Relaxed structures: ZrTi2N

In ZrTi2N, every Ti atom was replaced by Al or V. Each began in the structure of ZrTi2N, and the atoms and the lattice relaxed within its symmetry.

ZrTi2N (Cmmm), relaxed in PBEsol (VASP):
{"group": "Cmmm", "cell": {"a": 4.608, "b": 8.422, "c": 3.035}, "sites": [["N", "2b", 0, 0.5, 0], ["Ti", "4j", 0, 0.3387, 0.5], ["Zr", "2a", 0, 0, 0]]}

ZrTi2N (Cmmm), relaxed in WC (GPAW):
{"group": "Cmmm", "cell": {"a": 4.602, "b": 8.436, "c": 3.04}, "sites": [["N", "2b", 0, 0.5, 0], ["Ti", "4j", 0, 0.3384, 0.5], ["Zr", "2a", 0, 0, 0]]}

ZrTi2N (Cmmm), relaxed in MS-B86bl (VASP):
{"group": "Cmmm", "cell": {"a": 4.671, "b": 8.504, "c": 3.067}, "sites": [["N", "2b", 0, 0.5, 0], ["Ti", "4j", 0, 0.3386, 0.5], ["Zr", "2a", 0, 0, 0]]}

ZrAl2N (Cmmm), relaxed in r2SCAN (VASP):
{"group": "Cmmm", "cell": {"a": 4.678, "b": 8.01, "c": 2.971}, "sites": [["Al", "4j", 0, 0.3295, 0.5], ["N", "2b", 0, 0.5, 0], ["Zr", "2a", 0, 0, 0]]}

ZrAl2N (Cmmm), relaxed in MS-B86bl (VASP):
{"group": "Cmmm", "cell": {"a": 4.683, "b": 8.048, "c": 2.993}, "sites": [["Al", "4j", 0, 0.3289, 0.5], ["N", "2b", 0, 0.5, 0], ["Zr", "2a", 0, 0, 0]]}

ZrV2N (Cmmm), relaxed in PBEsol (VASP):
{"group": "Cmmm", "cell": {"a": 4.532, "b": 7.979, "c": 2.888}, "sites": [["N", "2b", 0, 0.5, 0], ["V", "4j", 0, 0.3298, 0.5], ["Zr", "2a", 0, 0, 0]]}

ZrV2N (Cmmm), relaxed in WC (GPAW):
{"group": "Cmmm", "cell": {"a": 4.52, "b": 8.002, "c": 2.903}, "sites": [["N", "2b", 0, 0.5, 0], ["V", "4j", 0, 0.3295, 0.5], ["Zr", "2a", 0, 0, 0]]}

ZrV2N (Cmmm), relaxed in MS-B86bl (VASP):
{"group": "Cmmm", "cell": {"a": 4.59, "b": 8.045, "c": 2.911}, "sites": [["N", "2b", 0, 0.5, 0], ["V", "4j", 0, 0.3289, 0.5], ["Zr", "2a", 0, 0, 0]]}

ZrAl2N (Cmmm), held on the lattice of ZrTi2N, relaxed in PBEsol (VASP):
{"group": "Cmmm", "cell": {"a": 4.608, "b": 8.422, "c": 3.035}, "sites": [["Al", "4j", 0, 0.3316, 0.5], ["N", "2b", 0, 0.5, 0], ["Zr", "2a", 0, 0, 0]]}

ZrAl2N (Cmmm), held on the lattice of ZrTi2N, relaxed in r2SCAN (VASP):
{"group": "Cmmm", "cell": {"a": 4.665, "b": 8.496, "c": 3.061}, "sites": [["Al", "4j", 0, 0.3324, 0.5], ["N", "2b", 0, 0.5, 0], ["Zr", "2a", 0, 0, 0]]}

ZrAl2N (Cmmm), held on the lattice of ZrTi2N, relaxed in MS-B86bl (VASP):
{"group": "Cmmm", "cell": {"a": 4.671, "b": 8.503, "c": 3.067}, "sites": [["Al", "4j", 0, 0.3315, 0.5], ["N", "2b", 0, 0.5, 0], ["Zr", "2a", 0, 0, 0]]}
